Relaxed crystal structures

SmCuAl (P-62m), relaxed in PBEsol:
{"group": "P-62m", "cell": {"a": 7.05, "c": 4.026}, "sites": [["Sm", "3f", 0.4162, 0, 0], ["Cu", "1a", 0, 0, 0], ["Cu", "2d", "1/3", "2/3", 0.5], ["Al", "3g", 0.7671, 0, 0.5]]}

Pr2Cu5Al5 (Pmmm), relaxed in r2SCAN:
{"group": "Pmmm", "cell": {"a": 4.116, "b": 5.37, "c": 9.168}, "sites": [["Pr", "1a", 0, 0, 0], ["Pr", "1g", 0, 0.5, 0.5], ["Cu", "1d", 0.5, 0, 0.5], ["Cu", "2q", 0, 0, 0.3373], ["Cu", "2r", 0, 0.5, 0.1671], ["Al", "1f", 0.5, 0.5, 0], ["Al", "4v", 0.5, 0.2485, 0.2599]]}
